Relaxed crystal structures

Mn2As3O6Br (P2/c), relaxed in r2SCAN+U+rVV10:
{"group": "P2/c", "cell": {"a": 7.224, "b": 9.187, "c": 12.077, "beta": 106.84}, "sites": [["Mn", "4g", 0.1727, 0.078, 0.1137], ["Mn", "4g", 0.324, 0.0408, 0.397], ["As", "4g", 0.1332, 0.2918, 0.5462], ["As", "4g", 0.2724, 0.3782, 0.3006], ["As", "4g", 0.3434, 0.3193, 0.9911], ["O", "4g", 0.1235, 0.3088, 0.0357], ["O", "4g", 0.1335, 0.1086, 0.4963], ["O", "4g", 0.2423, 0.1928, 0.2695], ["O", "4g", 0.2296, 0.3785, 0.4444], ["O", "4g", 0.393, 0.1295, 0.0215], ["O", "4g", 0.4686, 0.3864, 0.1323], ["Br", "2e", 0, 0.8848, 0.25], ["Br", "2f", 0.5, 0.8916, 0.25]]}

Bi3Mn2O6Cl (P2/c), relaxed in r2SCAN+U+rVV10:
{"group": "P2/c", "cell": {"a": 7.459, "b": 9.662, "c": 11.98, "beta": 107.14}, "sites": [["Mn", "4g", 0.1625, 0.0869, 0.0908], ["Mn", "4g", 0.3312, 0.0467, 0.3992], ["Bi", "4g", 0.1656, 0.2906, 0.5774], ["Bi", "4g", 0.2614, 0.3745, 0.2574], ["Bi", "4g", 0.3622, 0.3326, 0.9689], ["O", "4g", 0.1096, 0.3163, 0.0364], ["O", "4g", 0.1406, 0.0975, 0.4974], ["O", "4g", 0.2608, 0.1636, 0.2543], ["O", "4g", 0.3142, 0.3574, 0.4632], ["O", "4g", 0.394, 0.123, 0.0149], ["O", "4g", 0.445, 0.4061, 0.1433], ["Cl", "2e", 0, 0.8782, 0.25], ["Cl", "2f", 0.5, 0.8628, 0.25]]}

Mn2As3O6Cl (P2/c), relaxed in r2SCAN+U+rVV10:
{"group": "P2/c", "cell": {"a": 7.111, "b": 9.311, "c": 11.812, "beta": 106.06}, "sites": [["Mn", "4g", 0.1678, 0.0808, 0.1136], ["Mn", "4g", 0.3268, 0.0394, 0.3949], ["As", "4g", 0.1388, 0.2862, 0.5551], ["As", "4g", 0.2741, 0.3771, 0.3041], ["As", "4g", 0.3426, 0.319, 0.9873], ["O", "4g", 0.1167, 0.3084, 0.031], ["O", "4g", 0.1378, 0.1071, 0.501], ["O", "4g", 0.2406, 0.1954, 0.2707], ["O", "4g", 0.2441, 0.3741, 0.4551], ["O", "4g", 0.3918, 0.1319, 0.0175], ["O", "4g", 0.4628, 0.3838, 0.1322], ["Cl", "2e", 0, 0.9068, 0.25], ["Cl", "2f", 0.5, 0.9146, 0.25]]}

Mn2Sb3O6Br (P2/c), relaxed in r2SCAN+U+rVV10:
{"group": "P2/c", "cell": {"a": 7.288, "b": 9.706, "c": 11.95, "beta": 105.05}, "sites": [["Mn", "4g", 0.1574, 0.0847, 0.1002], ["Mn", "4g", 0.3334, 0.0483, 0.3985], ["Sb", "4g", 0.1589, 0.2863, 0.5686], ["Sb", "4g", 0.2742, 0.3743, 0.2759], ["Sb", "4g", 0.3564, 0.3237, 0.9801], ["O", "4g", 0.1048, 0.3098, 0.0314], ["O", "4g", 0.1413, 0.0993, 0.5015], ["O", "4g", 0.2548, 0.177, 0.2586], ["O", "4g", 0.3093, 0.3451, 0.4598], ["O", "4g", 0.3905, 0.1261, 0.0167], ["O", "4g", 0.4411, 0.3879, 0.1453], ["Br", "2e", 0, 0.8954, 0.25], ["Br", "2f", 0.5, 0.8854, 0.25]]}
